Relaxed surfaces of Sr2TiO4 (I4/mmm)

Miller indices refer to the conventional cell with roughly a = 3.9 Å, c = 12.6 Å. A slab's termination, or an adsorbate's site, needn't be the most stable one. Unless it was free, the lattice is the bulk crystal's, which may come from another functional.

A (001) slab with H added as an adsorbate (1 H, 16 O, 8 Sr and 4 Ti atoms, net moment 0.4 μB), relaxed in r2SCAN with the first 18 atoms held:
29
Lattice="3.8888 3.8888 0 -3.8888 3.8888 0 0 0 25.6651" pbc="T T F"
O 0 0 6.467
O 0 3.889 6.467
Sr -1.944 1.944 6.637
Sr 1.944 1.944 6.637
Ti 0 0 8.409
O 0 1.944 8.42
O -1.944 3.889 8.42
Ti 0 3.889 8.409
O 1.944 3.889 8.42
O 0 5.833 8.42
Sr -1.944 1.944 10.277
Sr 1.944 1.944 10.277
O 0 0 10.421
O 0 3.889 10.421
O -1.944 1.944 12.744
O 1.944 1.944 12.744
Sr 0 0 12.888
Sr 0 3.889 12.888
Ti -1.945 1.944 14.561
O -0.037 1.944 14.814
Ti 1.944 1.944 14.811
O -1.944 3.852 14.814
O 1.944 3.925 14.814
O 0.037 5.833 14.814
Sr 0.001 0 16.542
Sr 0 3.887 16.542
O 1.943 1.943 16.71
O 1.944 5.832 17.143
H 1.942 5.831 18.109

A (001) slab (16 O, 8 Sr and 4 Ti atoms), relaxed in r2SCAN with the first 18 atoms held:
28
Lattice="3.8888 3.8888 0 -3.8888 3.8888 0 0 0 25.6651" pbc="T T F"
O 0 0 6.467
O 0 3.889 6.467
Sr -1.944 1.944 6.637
Sr 1.944 1.944 6.637
Ti 0 0 8.409
O 0 1.944 8.42
O -1.944 3.889 8.42
Ti 0 3.889 8.409
O 1.944 3.889 8.42
O 0 5.833 8.42
Sr -1.944 1.944 10.277
Sr 1.944 1.944 10.277
O 0 0 10.421
O 0 3.889 10.421
O -1.944 1.944 12.744
O 1.944 1.944 12.744
Sr 0 0 12.888
Sr 0 3.889 12.888
O -0.003 1.941 14.746
O -1.947 3.886 14.746
O 1.941 3.886 14.746
O -0.003 5.83 14.746
Ti 1.941 1.941 14.757
Ti 1.941 5.83 14.756
Sr -0.005 3.883 16.529
Sr 3.884 3.883 16.529
O 1.938 1.938 16.698
O 1.939 5.826 16.699

A (001) slab with H added as an adsorbate (1 H, 16 O, 8 Sr and 4 Ti atoms, net moment 1 μB), relaxed in HSE06+D4 with the first 18 atoms held:
29
Lattice="3.8888 3.8888 0 -3.8888 3.8888 0 0 0 25.6651" pbc="T T F"
O 0 0 6.467
O 0 3.889 6.467
Sr -1.944 1.944 6.637
Sr 1.944 1.944 6.637
Ti 0 0 8.409
O 0 1.944 8.42
O -1.944 3.889 8.42
Ti 0 3.889 8.409
O 1.944 3.889 8.42
O 0 5.833 8.42
Sr -1.944 1.944 10.277
Sr 1.944 1.944 10.277
O 0 0 10.421
O 0 3.889 10.421
O -1.944 1.944 12.744
O 1.944 1.944 12.744
Sr 0 0 12.888
Sr 0 3.889 12.888
Ti -1.944 1.944 14.555
O -0.04 1.944 14.781
Ti 1.944 1.944 14.792
O -1.944 3.848 14.781
O 1.944 3.929 14.781
O 0.04 5.833 14.781
Sr 0 0 16.512
Sr 0 3.889 16.512
O 1.944 1.944 16.661
O -1.944 1.945 17.054
H -1.944 1.945 18.017

A (001) slab with F added as an adsorbate (1 F, 16 O, 8 Sr and 4 Ti atoms, net moment 1 μB), relaxed in r2SCAN with the first 18 atoms held:
29
Lattice="3.8888 3.8888 0 -3.8888 3.8888 0 0 0 25.6651" pbc="T T F"
O 0 0 6.467
O 0 3.889 6.467
Sr -1.944 1.944 6.637
Sr 1.944 1.944 6.637
Ti 0 0 8.409
O 0 1.944 8.42
O -1.944 3.889 8.42
Ti 0 3.889 8.409
O 1.944 3.889 8.42
O 0 5.833 8.42
Sr -1.944 1.944 10.277
Sr 1.944 1.944 10.277
O 0 0 10.421
O 0 3.889 10.421
O -1.944 1.944 12.744
O 1.944 1.944 12.744
Sr 0 0 12.888
Sr 0 3.889 12.888
Ti -1.944 1.968 14.638
O -0.01 1.934 14.729
O -1.941 3.868 14.687
O 0.008 5.833 14.731
Ti 1.945 1.956 14.833
O 1.939 3.932 14.868
O -1.946 5.682 16.648
Sr -0.076 0.094 16.721
O -1.944 2.42 16.664
Sr 0.075 3.983 16.722
F 1.944 4.347 18.114
